Relaxed structures: Ba2CuP2

Shear strain was applied to Ba2CuP2 between [100] and [001]. The strain is the decrease of the right angle between them, in hundredths of a radian. Indices refer to the conventional cell of the ordered crystal (Cmc21). Only the atoms relaxed in the strained cells.

Ba2CuP2 (Cmc21), +1.5% shear strain between [100] and [001], relaxed in r2SCAN (VASP):
{"group": "Cc", "cell": {"a": 4.135, "b": 17.955, "c": 7.937, "beta": 90.86}, "sites": [["Ba", "4a", 0.0021, 0.0269, 0.9817], ["Ba", "4a", 0.4992, 0.2768, 0.1513], ["Cu", "4a", 0.4996, 0.1216, 0.4012], ["P", "4a", 0.0022, 0.4147, 0.1767], ["P", "4a", 0.4969, 0.3511, 0.7849]]}

Ba2CuP2 (Cmc21), +1.5% shear strain between [100] and [001], relaxed in PBEsol (VASP):
{"group": "Cc", "cell": {"a": 4.082, "b": 17.622, "c": 7.84, "beta": 90.86}, "sites": [["Ba", "4a", 0.002, 0.0278, 0.9829], ["Ba", "4a", 0.499, 0.2768, 0.1507], ["Cu", "4a", 0.4998, 0.1203, 0.3998], ["P", "4a", 0.0021, 0.4158, 0.178], ["P", "4a", 0.497, 0.3505, 0.7845]]}

Ba2CuP2 (Cmc21), +3% shear strain between [100] and [001], relaxed in r2SCAN (VASP):
{"group": "Cc", "cell": {"a": 4.136, "b": 17.955, "c": 7.937, "beta": 91.72}, "sites": [["Ba", "4a", 0.0041, 0.0269, 0.9819], ["Ba", "4a", 0.4984, 0.2768, 0.1513], ["Cu", "4a", 0.4992, 0.1216, 0.4011], ["P", "4a", 0.0044, 0.4146, 0.1767], ["P", "4a", 0.4938, 0.3512, 0.7849]]}

Ba2CuP2 (Cmc21), +3% shear strain between [100] and [001], relaxed in PBEsol (VASP):
{"group": "Cc", "cell": {"a": 4.083, "b": 17.622, "c": 7.84, "beta": 91.72}, "sites": [["Ba", "4a", 0.0019, 0.2231, 0.3493], ["Ba", "4a", 0.4959, 0.4722, 0.517], ["Cu", "4a", 0.0005, 0.3797, 0.1004], ["P", "4a", 0.006, 0.1495, 0.7154], ["P", "4a", 0.4957, 0.0842, 0.322]]}

Ba2CuP2 (Cmc21), +4.5% shear strain between [100] and [001], relaxed in r2SCAN (VASP):
{"group": "Cc", "cell": {"a": 4.136, "b": 17.955, "c": 7.938, "beta": 92.58}, "sites": [["Ba", "4a", 0.0061, 0.0269, 0.9822], ["Ba", "4a", 0.4977, 0.2768, 0.1512], ["Cu", "4a", 0.4988, 0.1216, 0.4009], ["P", "4a", 0.0067, 0.4145, 0.1767], ["P", "4a", 0.4907, 0.3513, 0.7849]]}

Ba2CuP2 (Cmc21), +4.5% shear strain between [100] and [001], relaxed in PBEsol (VASP):
{"group": "Cc", "cell": {"a": 4.083, "b": 17.622, "c": 7.842, "beta": 92.58}, "sites": [["Ba", "4a", 0.0062, 0.0278, 0.9833], ["Ba", "4a", 0.4971, 0.2769, 0.1507], ["Cu", "4a", 0.4992, 0.1202, 0.3994], ["P", "4a", 0.0065, 0.4157, 0.178], ["P", "4a", 0.491, 0.3506, 0.7846]]}
